Relaxed structures from a DFT study of C at the coincidence interface of Ir(111) with Al-terminated α-Al2O3(0001)

They can include metastable forms and reference structures, such as a clean host or a free molecule. Learned potentials proposed many of the starting structures, and made any amorphous part.

A periodic cell (Al32CIr72O48), relaxed in r2SCAN with the first 28 atoms held:
153
Lattice="8.1561 4.7089 0 -8.1561 4.7089 0 0 0 22.6307" pbc="T T T"
O 1.307 0.859 19.34
O 2.683 3.057 19.34
O -2.771 3.213 19.34
O 0.092 3.15 19.34
O 5.385 3.213 19.34
O -1.395 5.411 19.34
O 6.761 5.411 19.34
O -3.987 5.504 19.34
O 4.17 5.504 19.34
O 1.307 5.568 19.34
O 2.683 7.766 19.34
O 0.092 7.859 19.34
Al -1.358 2.355 19.855
Al -5.436 4.71 19.855
Al 2.72 4.71 19.855
Al -1.358 7.064 19.855
Ir 1.306 0.819 21.893
Ir 2.718 3.076 21.893
Ir -2.772 3.174 21.893
Ir 0.058 3.17 21.893
Ir 5.384 3.174 21.893
Ir -1.36 5.43 21.893
Ir 6.796 5.43 21.893
Ir -4.02 5.525 21.893
Ir 1.306 5.528 21.893
Ir 4.136 5.525 21.893
Ir 2.718 7.785 21.893
Ir 0.058 7.879 21.893
Ir -1.361 2.357 1.431
Ir -5.435 4.709 1.431
Ir 2.718 4.709 1.432
Ir -1.362 7.06 1.431
Ir 0 0 1.459
Ir -4.081 2.356 1.46
Ir 1.36 2.358 1.469
Ir 4.081 2.356 1.46
Ir -2.719 4.709 1.471
Ir 0 4.705 1.46
Ir 5.433 4.709 1.469
Ir 1.361 7.061 1.47
Ir -2.725 1.575 3.63
Ir -0.001 1.571 3.635
Ir -6.796 3.925 3.635
Ir -4.078 3.921 3.649
Ir -1.355 3.927 3.648
Ir 1.356 3.928 3.648
Ir 4.075 3.921 3.648
Ir -5.43 6.282 3.63
Ir -2.723 6.28 3.648
Ir -0.002 6.272 3.63
Ir 2.724 6.279 3.648
Ir -1.359 8.632 3.635
Ir -1.398 0.81 5.824
Ir 1.4 0.808 5.826
Ir 0 7.804 5.825
Ir -5.438 3.142 5.892
Ir -2.719 3.143 5.884
Ir 0.001 3.138 5.892
Ir 2.72 3.142 5.883
Ir 5.44 3.142 5.892
Ir -4.075 5.495 5.884
Ir -1.362 5.493 5.884
Ir 1.362 5.494 5.883
Ir 4.076 5.493 5.883
Ir 0 0.001 7.835
Ir -2.719 4.71 8.044
Ir 2.718 4.71 8.04
Ir -1.35 2.347 8.086
Ir 1.349 2.347 8.083
Ir -4.073 2.353 8.11
Ir 4.074 2.352 8.109
Ir -5.45 4.705 8.089
Ir -0.001 4.715 8.11
Ir 5.45 4.706 8.082
Ir -1.357 7.077 8.088
Ir 1.356 7.077 8.081
C 0.003 0.003 9.719
Ir 2.715 1.572 10.293
Ir -1.412 3.94 10.275
Ir 1.412 3.939 10.267
Ir -4.039 3.964 10.274
Ir 4.041 3.963 10.268
Ir -2.704 6.228 10.275
Ir 2.706 6.227 10.268
Ir 0.002 6.281 10.294
Ir 5.437 6.276 10.294
Ir 0.002 1.763 10.501
Ir 6.63 3.833 10.498
Ir 1.523 8.533 10.501
Al 4.078 2.361 12.36
Al 0.005 4.706 12.36
Al 4.073 7.061 12.36
Al 0 0.001 12.457
O 0.029 1.679 12.848
O 6.689 3.896 12.848
O 1.439 8.553 12.848
O 2.63 1.566 12.888
O -1.445 3.927 12.895
O 1.407 3.855 12.906
O -4.033 3.998 12.895
O 4.114 4.001 12.905
O -2.678 6.204 12.894
O 5.485 6.204 12.886
O 2.635 6.272 12.906
O 0.041 6.358 12.887
Al -1.376 2.369 13.782
Al -5.417 4.717 13.782
Al 2.719 4.709 13.785
Al -1.363 7.043 13.781
Al -2.718 4.71 14.042
Al 1.373 2.371 14.052
Al 5.417 4.713 14.052
Al 1.367 7.044 14.052
O -1.356 0.885 14.996
O -2.619 3.09 15.031
O -0.092 3.071 15.024
O 2.714 3.25 15.036
O -5.45 3.255 15.024
O -6.712 5.442 14.996
O -4.17 5.434 15.031
O 1.458 5.444 15.036
O 3.986 5.434 15.036
O -1.365 5.605 15.03
O -2.612 7.803 15.024
O -0.087 7.801 14.996
Al 0 0.001 15.873
Al -4.08 2.357 15.872
Al 4.082 2.357 15.872
Al 0 4.706 15.872
Al -1.359 2.357 16.357
Al -5.434 4.708 16.357
Al 2.719 4.71 16.361
Al -1.361 7.063 16.357
O 0.007 1.459 17.197
O 2.807 1.629 17.201
O -4.07 3.815 17.203
O 4.087 3.815 17.205
O -1.267 3.986 17.203
O 1.261 3.973 17.205
O 6.891 3.986 17.197
O 0.008 6.174 17.201
O -2.817 6.328 17.203
O 2.811 6.341 17.205
O 5.344 6.326 17.201
O 1.261 8.684 17.197
Al 1.36 2.355 18.182
Al -2.718 4.71 18.182
Al 5.439 4.709 18.181
Al 1.361 7.065 18.182
Al 0.001 0.001 18.445
Al -4.077 2.355 18.445
Al 4.078 2.355 18.445
Al 0.001 4.71 18.445

A periodic cell (Al32CIr72O48), relaxed in r2SCAN with the first 28 atoms held:
153
Lattice="8.1561 4.7089 0 -8.1561 4.7089 0 0 0 22.6307" pbc="T T T"
O 1.307 0.859 19.34
O 2.683 3.057 19.34
O -2.771 3.213 19.34
O 0.092 3.15 19.34
O 5.385 3.213 19.34
O -1.395 5.411 19.34
O 6.761 5.411 19.34
O -3.987 5.504 19.34
O 4.17 5.504 19.34
O 1.307 5.568 19.34
O 2.683 7.766 19.34
O 0.092 7.859 19.34
Al -1.358 2.355 19.855
Al -5.436 4.71 19.855
Al 2.72 4.71 19.855
Al -1.358 7.064 19.855
Ir 1.306 0.819 21.893
Ir 2.718 3.076 21.893
Ir -2.772 3.174 21.893
Ir 0.058 3.17 21.893
Ir 5.384 3.174 21.893
Ir -1.36 5.43 21.893
Ir 6.796 5.43 21.893
Ir -4.02 5.525 21.893
Ir 1.306 5.528 21.893
Ir 4.136 5.525 21.893
Ir 2.718 7.785 21.893
Ir 0.058 7.879 21.893
Ir -1.362 2.352 1.429
Ir -5.44 4.707 1.43
Ir 2.715 4.707 1.429
Ir -1.362 7.064 1.429
Ir 1.357 2.354 1.468
Ir 4.077 2.353 1.464
Ir -2.722 4.707 1.468
Ir -0.001 4.707 1.465
Ir 5.436 4.707 1.468
Ir 8.153 4.707 1.464
Ir 1.355 7.064 1.468
Ir 4.076 7.063 1.465
Ir -0.002 1.568 3.645
Ir -6.799 3.925 3.644
Ir -4.082 3.923 3.646
Ir -1.362 3.912 3.632
Ir 1.357 3.922 3.646
Ir 4.074 3.925 3.644
Ir -5.433 6.279 3.634
Ir -2.72 6.276 3.643
Ir -0.006 6.276 3.644
Ir 2.709 6.28 3.632
Ir 5.433 6.276 3.643
Ir -1.361 8.631 3.646
Ir 1.382 0.798 5.842
Ir -1.363 5.454 5.832
Ir 4.041 5.511 5.832
Ir -1.363 0.788 5.87
Ir -2.727 3.129 5.885
Ir -0.001 3.133 5.886
Ir 2.72 3.14 5.883
Ir 5.427 3.134 5.87
Ir -4.077 5.494 5.883
Ir 1.346 5.492 5.885
Ir 0.002 7.844 5.87
Ir 2.712 7.851 5.886
Ir 0.128 0.074 8.049
Ir 5.304 4.784 8.016
Ir -1.361 6.908 8.017
Ir 4.068 2.348 8.125
Ir -4.09 2.366 8.115
Ir -1.365 2.362 8.087
Ir 1.368 2.368 8.067
Ir -5.422 4.71 8.07
Ir -2.729 4.693 8.068
Ir 0.004 4.692 8.116
Ir 2.7 4.708 8.07
Ir 1.363 7.055 8.084
C -1.369 8.626 8.896
Ir 2.664 1.541 10.286
Ir -0.01 1.613 10.309
Ir -1.42 3.886 10.285
Ir 1.387 3.887 10.29
Ir -4.094 3.97 10.289
Ir 4.051 3.981 10.314
Ir -2.685 6.227 10.315
Ir 2.653 6.249 10.284
Ir 5.478 6.239 10.331
Ir -0.013 6.339 10.33
Ir 1.389 8.602 10.31
Ir 6.697 3.876 10.727
Al -4.075 2.358 12.349
Al 0.006 4.712 12.349
Al 4.079 2.356 12.354
Al 0.056 0.032 12.456
O 2.631 1.561 12.87
O 0.047 1.689 12.884
O -1.445 3.924 12.865
O 1.422 3.859 12.865
O -4.029 4.01 12.867
O 4.128 4.003 12.886
O -2.663 6.216 12.883
O 5.493 6.21 12.878
O 2.637 6.269 12.867
O 0.042 6.363 12.877
O 1.448 8.549 12.883
O 6.74 3.938 12.965
Al -1.359 2.37 13.775
Al -5.415 4.713 13.777
Al 2.727 4.713 13.767
Al -1.351 7.055 13.799
Al 1.369 2.369 14.041
Al -2.712 4.713 14.031
Al 1.373 7.06 14.042
Al 5.438 4.716 14.066
O -1.36 0.905 15.028
O -2.616 3.098 15.016
O -0.086 3.088 15.02
O -5.433 3.251 15.021
O 2.718 3.252 15.018
O -6.697 5.447 15.011
O -4.163 5.436 15.018
O 1.465 5.446 15.017
O 3.99 5.438 15.022
O -1.362 5.602 15.022
O -2.616 7.8 15.037
O -0.076 7.783 15.032
Al -4.071 2.36 15.868
Al -8.15 4.711 15.873
Al 0.006 4.713 15.867
Al -4.075 7.064 15.869
Al -1.352 2.359 16.352
Al -5.433 4.708 16.352
Al 2.722 4.712 16.351
Al -1.357 7.066 16.362
O 0.012 1.463 17.202
O 2.812 1.631 17.198
O -4.068 3.817 17.201
O 4.086 3.817 17.202
O -1.265 3.986 17.202
O 1.266 3.975 17.201
O 6.892 3.987 17.204
O 0.01 6.17 17.203
O -2.814 6.327 17.205
O 2.813 6.341 17.201
O 5.344 6.331 17.2
O 1.266 8.685 17.202
Al 1.362 2.356 18.178
Al -2.716 4.709 18.179
Al 5.439 4.711 18.179
Al 1.362 7.065 18.179
Al 0.002 0.002 18.445
Al -4.077 2.355 18.442
Al 4.08 2.355 18.443
Al 0.002 4.71 18.443

A periodic cell (Al32CIr72O48), relaxed in r2SCAN with the first 28 atoms held:
153
Lattice="8.1561 4.7089 0 -8.1561 4.7089 0 0 0 22.6307" pbc="T T T"
O 1.307 0.859 19.34
O 2.683 3.057 19.34
O -2.771 3.213 19.34
O 0.092 3.15 19.34
O 5.385 3.213 19.34
O -1.395 5.411 19.34
O 6.761 5.411 19.34
O -3.987 5.504 19.34
O 4.17 5.504 19.34
O 1.307 5.568 19.34
O 2.683 7.766 19.34
O 0.092 7.859 19.34
Al -1.358 2.355 19.855
Al -5.436 4.71 19.855
Al 2.72 4.71 19.855
Al -1.358 7.064 19.855
Ir 1.306 0.819 21.893
Ir 2.718 3.076 21.893
Ir -2.772 3.174 21.893
Ir 0.058 3.17 21.893
Ir 5.384 3.174 21.893
Ir -1.36 5.43 21.893
Ir 6.796 5.43 21.893
Ir -4.02 5.525 21.893
Ir 1.306 5.528 21.893
Ir 4.136 5.525 21.893
Ir 2.718 7.785 21.893
Ir 0.058 7.879 21.893
Ir -1.361 2.356 1.431
Ir -5.438 4.709 1.43
Ir 2.718 4.712 1.431
Ir -1.359 7.065 1.431
Ir -4.078 2.357 1.465
Ir 1.357 2.355 1.468
Ir 4.077 2.356 1.462
Ir -2.719 4.709 1.47
Ir -0.001 4.711 1.467
Ir 5.438 4.712 1.469
Ir 8.154 4.709 1.465
Ir 1.357 7.066 1.469
Ir -2.723 1.574 3.646
Ir -0.003 1.571 3.642
Ir 2.72 1.571 3.641
Ir -6.799 3.93 3.645
Ir -4.079 3.929 3.648
Ir -1.357 3.926 3.647
Ir 1.359 3.928 3.641
Ir 4.078 3.928 3.641
Ir 6.796 3.925 3.647
Ir -2.722 6.284 3.637
Ir 0 6.28 3.648
Ir 2.719 6.283 3.641
Ir 2.721 3.142 5.844
Ir -1.358 0.789 5.882
Ir -5.437 3.142 5.882
Ir -2.723 3.14 5.881
Ir -0.01 3.152 5.869
Ir 5.447 3.153 5.869
Ir -6.795 5.483 5.875
Ir -4.082 5.483 5.868
Ir -1.362 5.499 5.881
Ir 1.346 5.502 5.87
Ir 4.091 5.504 5.875
Ir 0 7.858 5.881
Ir 1.309 2.326 8.008
Ir 2.722 4.775 8.01
Ir -4.005 7.026 8.026
Ir -0.001 0.005 8.117
Ir -4.08 2.359 8.117
Ir -1.362 2.367 8.057
Ir -5.437 4.708 8.088
Ir -2.727 4.702 8.066
Ir -0.021 4.725 8.093
Ir 5.441 4.715 8.084
Ir -1.353 7.08 8.069
Ir 1.351 7.066 8.056
C 2.782 3.111 9.277
Ir -2.696 1.578 10.28
Ir -0.034 1.598 10.285
Ir -1.402 3.903 10.278
Ir 6.755 3.905 10.294
Ir -4.075 3.973 10.3
Ir 1.259 3.983 10.314
Ir -2.655 6.242 10.287
Ir 0.002 6.329 10.283
Ir 2.678 6.301 10.286
Ir 1.363 8.61 10.284
Ir 4.137 4.013 10.449
Ir -5.486 6.188 10.442
Al -0.003 0.004 12.36
Al -0.009 4.71 12.405
Al -4.046 7.04 12.396
Al 4.077 7.06 12.36
O 2.627 1.551 12.848
O 4.112 4.009 12.845
O 0.037 1.65 12.883
O 1.403 3.848 12.914
O -1.456 3.91 12.888
O 6.706 3.915 12.876
O -4.04 4.004 12.87
O -2.643 6.191 12.883
O 5.485 6.205 12.886
O 2.628 6.269 12.876
O 0.041 6.365 12.885
O 1.405 8.559 12.879
Al -1.361 2.351 13.776
Al -5.439 4.698 13.771
Al 2.715 4.712 13.775
Al -1.35 7.066 13.78
Al 1.351 2.355 14.043
Al -2.714 4.701 14.043
Al 5.446 4.715 14.04
Al 1.361 7.063 14.037
O -1.365 0.893 15.022
O -2.622 3.089 15.025
O -0.093 3.076 15.029
O -5.442 3.248 15.018
O 2.723 3.241 15.008
O -6.694 5.447 15.015
O -4.169 5.436 15.007
O 1.462 5.447 15.027
O 3.989 5.427 15.014
O -1.363 5.603 15.026
O -2.624 7.801 15.009
O -0.09 7.789 15.024
Al 0.003 0.001 15.866
Al 0.003 4.708 15.87
Al -4.074 7.062 15.868
Al 4.079 7.06 15.865
Al -5.435 4.709 16.35
Al -1.358 2.356 16.353
Al 2.721 4.708 16.351
Al -1.355 7.062 16.353
O 0.009 1.46 17.201
O 2.812 1.63 17.198
O -4.07 3.817 17.2
O 4.086 3.815 17.199
O -1.267 3.984 17.204
O 1.265 3.971 17.2
O 6.888 3.983 17.201
O 0.009 6.17 17.204
O -2.815 6.328 17.198
O 2.813 6.339 17.2
O 5.341 6.326 17.201
O 1.264 8.683 17.2
Al 1.361 2.354 18.178
Al -2.717 4.709 18.178
Al 5.439 4.709 18.178
Al 1.361 7.064 18.178
Al 0.001 0.001 18.442
Al -4.077 2.355 18.441
Al 4.079 2.355 18.442
Al 0.001 4.71 18.443

A periodic cell (Al32CIr72O48), relaxed in r2SCAN with the first 28 atoms held:
153
Lattice="8.1561 4.7089 0 -8.1561 4.7089 0 0 0 22.6307" pbc="T T T"
O 1.307 0.859 19.34
O 2.683 3.057 19.34
O -2.771 3.213 19.34
O 0.092 3.15 19.34
O 5.385 3.213 19.34
O -1.395 5.411 19.34
O 6.761 5.411 19.34
O -3.987 5.504 19.34
O 4.17 5.504 19.34
O 1.307 5.568 19.34
O 2.683 7.766 19.34
O 0.092 7.859 19.34
Al -1.358 2.355 19.855
Al -5.436 4.71 19.855
Al 2.72 4.71 19.855
Al -1.358 7.064 19.855
Ir 1.306 0.819 21.893
Ir 2.718 3.076 21.893
Ir -2.772 3.174 21.893
Ir 0.058 3.17 21.893
Ir 5.384 3.174 21.893
Ir -1.36 5.43 21.893
Ir 6.796 5.43 21.893
Ir -4.02 5.525 21.893
Ir 1.306 5.528 21.893
Ir 4.136 5.525 21.893
Ir 2.718 7.785 21.893
Ir 0.058 7.879 21.893
Ir -1.359 2.354 1.424
Ir -5.438 4.709 1.423
Ir 2.721 4.71 1.423
Ir -1.359 7.062 1.423
Ir -4.077 2.354 1.459
Ir 1.361 2.354 1.465
Ir 4.079 2.354 1.458
Ir -8.155 4.708 1.459
Ir -2.719 4.71 1.465
Ir 0.001 4.709 1.459
Ir 5.437 4.708 1.465
Ir 1.36 7.064 1.462
Ir -2.716 1.57 3.633
Ir 0 1.571 3.633
Ir -4.078 3.923 3.632
Ir -1.357 3.923 3.633
Ir 1.36 3.926 3.631
Ir 4.079 3.923 3.634
Ir -5.434 6.279 3.634
Ir -2.719 6.28 3.634
Ir 0.003 6.278 3.633
Ir 2.72 6.281 3.633
Ir -1.355 8.633 3.632
Ir 1.358 8.632 3.633
Ir -2.729 3.146 5.85
Ir 0.015 3.148 5.849
Ir 6.8 5.481 5.849
Ir 2.735 3.144 5.856
Ir -6.793 5.491 5.867
Ir -4.086 5.505 5.857
Ir -1.355 5.497 5.866
Ir 1.368 5.502 5.86
Ir 4.077 5.494 5.867
Ir -2.721 7.835 5.858
Ir 0.006 7.84 5.86
Ir 2.711 7.85 5.86
Ir -1.356 2.356 7.972
Ir 1.37 2.371 8.023
Ir -2.733 4.708 8.022
Ir 5.451 4.695 8.023
Ir -4.089 2.373 8.054
Ir 4.08 2.355 8.096
Ir -5.438 4.708 8.052
Ir 0.024 4.713 8.055
Ir 2.721 4.713 8.053
Ir -1.353 7.063 8.053
Ir 1.362 7.063 8.071
Ir -0.005 9.398 8.053
Ir 0.1 1.504 10.169
Ir -1.352 4.04 10.17
Ir 5.337 6.228 10.169
Ir 2.711 1.567 10.274
Ir 1.42 3.914 10.257
Ir 4.084 3.935 10.274
Ir -4.097 3.981 10.256
Ir -2.709 6.272 10.274
Ir 0.011 6.333 10.3
Ir 2.67 6.259 10.297
Ir -1.396 8.587 10.257
Ir 1.405 8.597 10.298
C -1.355 2.354 11.004
Al -0.002 0.065 12.375
Al -4.02 2.326 12.376
Al 4.079 2.355 12.384
Al -0.052 4.674 12.376
O 1.398 3.841 12.834
O 6.707 3.934 12.834
O -4.024 3.999 12.835
O 2.635 6.265 12.81
O 0.031 6.36 12.809
O 1.416 8.567 12.809
O 2.626 1.559 12.865
O 4.117 4.012 12.865
O -2.661 6.203 12.864
O 0.042 1.62 13.074
O -1.422 3.935 13.073
O 5.462 6.218 13.073
Al -5.426 4.699 13.744
Al 2.706 4.706 13.744
Al -1.354 7.078 13.744
Al -1.358 2.355 13.896
Al 1.361 7.064 13.989
Al 1.357 2.348 14.079
Al -2.709 4.71 14.079
Al 5.434 4.716 14.079
O -5.436 3.235 14.979
O 2.711 3.246 15.009
O -6.668 5.424 15.04
O -4.164 5.433 15.009
O 1.443 5.447 14.978
O 3.954 5.419 15.04
O -1.361 5.64 15.04
O -2.621 7.804 15.008
O -0.081 7.802 14.978
O -1.382 0.881 15.11
O -2.623 3.113 15.11
O -0.07 3.071 15.11
Al 4.079 2.355 15.862
Al -8.144 4.705 15.868
Al 0 4.721 15.868
Al 4.07 7.057 15.868
Al -5.437 4.709 16.34
Al 2.72 4.711 16.34
Al -1.357 7.063 16.34
Al -1.358 2.355 16.407
O 0.016 1.456 17.23
O 2.813 1.632 17.2
O -4.086 3.819 17.21
O 4.086 3.813 17.2
O -1.267 3.994 17.23
O 1.273 3.986 17.21
O 0.013 6.176 17.198
O -2.817 6.329 17.2
O 2.804 6.341 17.198
O 5.332 6.323 17.23
O -1.262 8.679 17.21
O 1.265 8.675 17.198
Al 1.364 2.358 18.175
Al -2.721 4.711 18.175
Al 5.439 4.705 18.175
Al 1.36 7.064 18.171
Al -4.079 2.355 18.442
Al 4.079 2.355 18.436
Al -8.153 4.708 18.441
Al 0.002 4.712 18.441

A periodic cell (Al32CIr72O48), relaxed in r2SCAN with the first 28 atoms held:
153
Lattice="8.1561 4.7089 0 -8.1561 4.7089 0 0 0 22.6307" pbc="T T T"
O 1.307 0.859 19.34
O 2.683 3.057 19.34
O -2.771 3.213 19.34
O 0.092 3.15 19.34
O 5.385 3.213 19.34
O -1.395 5.411 19.34
O 6.761 5.411 19.34
O -3.987 5.504 19.34
O 4.17 5.504 19.34
O 1.307 5.568 19.34
O 2.683 7.766 19.34
O 0.092 7.859 19.34
Al -1.358 2.355 19.855
Al -5.436 4.71 19.855
Al 2.72 4.71 19.855
Al -1.358 7.064 19.855
Ir 1.306 0.819 21.893
Ir 2.718 3.076 21.893
Ir -2.772 3.174 21.893
Ir 0.058 3.17 21.893
Ir 5.384 3.174 21.893
Ir -1.36 5.43 21.893
Ir 6.796 5.43 21.893
Ir -4.02 5.525 21.893
Ir 1.306 5.528 21.893
Ir 4.136 5.525 21.893
Ir 2.718 7.785 21.893
Ir 0.058 7.879 21.893
Ir -1.36 2.354 1.427
Ir -5.436 4.708 1.427
Ir 2.72 4.71 1.427
Ir -1.359 7.063 1.426
Ir 0 0 1.459
Ir -4.077 2.354 1.458
Ir 1.36 2.355 1.46
Ir -2.72 4.711 1.461
Ir 0.002 4.71 1.459
Ir 5.44 4.71 1.46
Ir -4.077 7.062 1.459
Ir 1.359 7.062 1.461
Ir -2.719 1.572 3.634
Ir 0.001 1.571 3.633
Ir 2.72 1.57 3.632
Ir -6.797 3.926 3.63
Ir -4.078 3.923 3.634
Ir -1.356 3.925 3.631
Ir 1.361 3.924 3.632
Ir 4.079 3.923 3.63
Ir -2.717 6.282 3.633
Ir -0.002 6.278 3.634
Ir 2.722 6.279 3.634
Ir -1.355 8.631 3.634
Ir -0.009 3.148 5.849
Ir 2.735 3.147 5.849
Ir -6.796 5.482 5.849
Ir -2.731 3.144 5.857
Ir -4.072 5.495 5.866
Ir -1.363 5.503 5.859
Ir 1.359 5.498 5.866
Ir 4.091 5.505 5.855
Ir 6.798 5.492 5.866
Ir -0.002 7.84 5.86
Ir 2.725 7.835 5.856
Ir -2.707 7.852 5.859
Ir -1.364 2.373 8.021
Ir 1.363 2.356 7.973
Ir -5.445 4.695 8.02
Ir -2.716 4.715 8.048
Ir 2.739 4.709 8.022
Ir 5.444 4.708 8.048
Ir 1.359 7.062 8.048
Ir -4.077 2.356 8.096
Ir 4.095 2.374 8.054
Ir -0.021 4.715 8.053
Ir -1.357 7.065 8.075
Ir 0.012 9.398 8.054
Ir -0.093 1.509 10.172
Ir 1.354 4.04 10.172
Ir -5.335 6.226 10.173
Ir -2.708 1.565 10.271
Ir -4.074 3.934 10.272
Ir -1.418 3.919 10.251
Ir 4.105 3.981 10.252
Ir -2.669 6.256 10.3
Ir -0.002 6.333 10.299
Ir 2.711 6.276 10.272
Ir -1.402 8.606 10.297
Ir 1.397 8.585 10.251
C 1.363 2.357 11.012
Al 0.014 0.06 12.377
Al 4.021 2.337 12.377
Al -4.076 2.355 12.385
Al 0.045 4.668 12.377
O -1.437 3.901 12.848
O 6.712 3.919 12.809
O 4.098 4.005 12.848
O -2.669 6.208 12.807
O 0.039 6.357 12.808
O 1.42 8.577 12.848
O -4.047 4.015 12.866
O 5.502 6.208 12.867
O 2.627 6.26 12.865
O 0.058 1.613 13.079
O 2.655 1.598 13.079
O 1.369 3.854 13.08
Al -1.358 7.064 13.72
Al -1.359 2.358 13.807
Al -5.438 4.707 13.807
Al 2.723 4.709 13.807
Al -2.717 4.709 14.018
Al 5.438 4.709 14.018
Al 1.361 7.065 14.017
Al 1.361 2.355 14.165
O -2.627 3.097 15.011
O -5.444 3.239 15.011
O 3.997 5.438 15.011
O -1.356 5.608 14.981
O -2.621 7.79 14.981
O -0.098 7.794 14.981
O -1.4 0.881 15.052
O -0.116 3.081 15.101
O 2.728 3.271 15.1
O -6.686 5.422 15.1
O -4.138 5.41 15.051
O 1.465 5.483 15.051
Al -4.077 2.355 15.861
Al 0.003 4.727 15.868
Al 8.142 4.703 15.868
Al -4.063 7.054 15.868
Al -1.358 7.064 16.323
Al -1.359 2.361 16.37
Al -5.441 4.706 16.369
Al 2.725 4.707 16.369
O 0.002 1.457 17.221
O 2.818 1.627 17.221
O -4.074 3.812 17.209
O 4.101 3.821 17.215
O -1.279 3.995 17.215
O 1.262 3.981 17.221
O -0.001 6.175 17.196
O -2.807 6.333 17.196
O 2.816 6.338 17.209
O 5.339 6.333 17.209
O -1.266 8.684 17.196
O 1.26 8.667 17.215
Al 1.361 2.355 18.177
Al -2.72 4.712 18.173
Al 5.442 4.71 18.173
Al 1.359 7.061 18.173
Al -4.077 2.355 18.44
Al 4.081 2.358 18.44
Al -8.153 4.707 18.44
Al -0.002 4.71 18.44

A periodic cell (Al32CIr72O48), relaxed in r2SCAN with the first 28 atoms held:
153
Lattice="8.1561 4.7089 0 -8.1561 4.7089 0 0 0 22.6307" pbc="T T T"
O 1.307 0.859 19.34
O 2.683 3.057 19.34
O -2.771 3.213 19.34
O 0.092 3.15 19.34
O 5.385 3.213 19.34
O -1.395 5.411 19.34
O 6.761 5.411 19.34
O -3.987 5.504 19.34
O 4.17 5.504 19.34
O 1.307 5.568 19.34
O 2.683 7.766 19.34
O 0.092 7.859 19.34
Al -1.358 2.355 19.855
Al -5.436 4.71 19.855
Al 2.72 4.71 19.855
Al -1.358 7.064 19.855
Ir 1.306 0.819 21.893
Ir 2.718 3.076 21.893
Ir -2.772 3.174 21.893
Ir 0.058 3.17 21.893
Ir 5.384 3.174 21.893
Ir -1.36 5.43 21.893
Ir 6.796 5.43 21.893
Ir -4.02 5.525 21.893
Ir 1.306 5.528 21.893
Ir 4.136 5.525 21.893
Ir 2.718 7.785 21.893
Ir 0.058 7.879 21.893
Ir -1.357 2.357 1.426
Ir -5.435 4.71 1.429
Ir 2.722 4.711 1.427
Ir -1.355 7.065 1.426
Ir 0.004 0.002 1.461
Ir -4.073 2.354 1.46
Ir 1.363 2.356 1.466
Ir 4.082 2.356 1.461
Ir -2.714 4.711 1.465
Ir 0.003 4.713 1.46
Ir 5.441 4.712 1.464
Ir 1.363 7.064 1.464
Ir -2.711 1.572 3.64
Ir 0.006 1.572 3.636
Ir -6.791 3.928 3.635
Ir -4.075 3.927 3.634
Ir -1.349 3.926 3.638
Ir 1.364 3.927 3.633
Ir 4.083 3.925 3.636
Ir -5.43 6.281 3.637
Ir -2.715 6.282 3.636
Ir 0.006 6.284 3.641
Ir 2.727 6.284 3.639
Ir -1.35 8.636 3.635
Ir 5.464 3.154 5.845
Ir -1.351 0.793 5.867
Ir 1.365 0.788 5.869
Ir -0.001 3.147 5.863
Ir 2.734 3.144 5.862
Ir -2.723 3.15 5.854
Ir -4.067 5.503 5.862
Ir -1.347 5.498 5.871
Ir 1.367 5.484 5.855
Ir 4.089 5.501 5.872
Ir 0.012 7.849 5.868
Ir 2.725 7.842 5.863
Ir -1.36 2.365 8.028
Ir 1.365 2.358 8.031
Ir 4.121 2.379 8.028
Ir -5.43 4.71 8.031
Ir -2.713 4.72 8.038
Ir 2.731 4.707 8.042
Ir 1.368 7.057 8.031
Ir -4.072 2.365 8.094
Ir -8.147 4.713 8.075
Ir 0.012 4.709 8.094
Ir 5.456 4.718 8.056
Ir -1.342 7.073 8.061
Ir 2.906 1.677 10.195
Ir -0.159 1.703 10.257
Ir -4.039 3.942 10.25
Ir 1.393 3.942 10.252
Ir 6.753 3.901 10.283
Ir -1.395 3.95 10.262
Ir 4.106 3.977 10.263
Ir 2.722 6.234 10.265
Ir -2.661 6.271 10.264
Ir 0.004 6.281 10.274
Ir 5.44 6.275 10.268
Ir 1.396 8.427 10.261
C 1.394 0.804 10.799
Al 0.025 0.016 12.399
Al 4.035 2.335 12.405
Al -4.093 2.365 12.374
Al -0.004 4.686 12.374
O 6.707 3.913 12.818
O -2.673 6.204 12.848
O 1.409 3.835 12.874
O -1.46 3.911 12.881
O -4.06 4.017 12.874
O 4.11 4.005 12.854
O 5.48 6.21 12.864
O 0.031 6.347 12.854
O 2.622 6.265 12.871
O 0.026 1.637 12.972
O 2.643 1.581 13.045
O 1.389 8.546 12.962
Al -1.365 7.062 13.746
Al -1.376 2.355 13.79
Al -5.446 4.699 13.821
Al 2.712 4.703 13.766
Al -2.728 4.71 14.034
Al 5.428 4.71 14.018
Al 1.353 7.055 14.049
Al 1.35 2.347 14.091
O -1.388 0.883 15.03
O -2.628 3.089 15.022
O -0.103 3.084 15.047
O -5.445 3.235 15.042
O 2.705 3.267 15.049
O 1.447 5.444 15.016
O 3.983 5.433 15.011
O -1.372 5.604 15.008
O -2.632 7.797 14.993
O -0.112 7.781 15.017
O -6.702 5.436 15.085
O -4.154 5.412 15.057
Al -0.008 4.715 15.867
Al 8.142 4.702 15.871
Al -4.081 7.059 15.863
Al 4.077 7.056 15.867
Al 2.717 4.705 16.348
Al -1.364 7.062 16.336
Al -1.362 2.356 16.356
Al -5.442 4.704 16.371
O -0.003 1.46 17.214
O 2.811 1.63 17.215
O -4.074 3.811 17.216
O 4.088 3.817 17.203
O -1.275 3.987 17.207
O 1.259 3.976 17.209
O 6.884 3.979 17.201
O 0.002 6.169 17.199
O -2.814 6.332 17.202
O 2.809 6.331 17.206
O 5.337 6.327 17.205
O 1.256 8.672 17.216
Al 1.358 2.355 18.174
Al -2.72 4.71 18.174
Al 5.438 4.708 18.172
Al 1.358 7.061 18.174
Al -4.078 2.354 18.441
Al 4.079 2.356 18.438
Al -8.155 4.708 18.441
Al 0 4.709 18.439
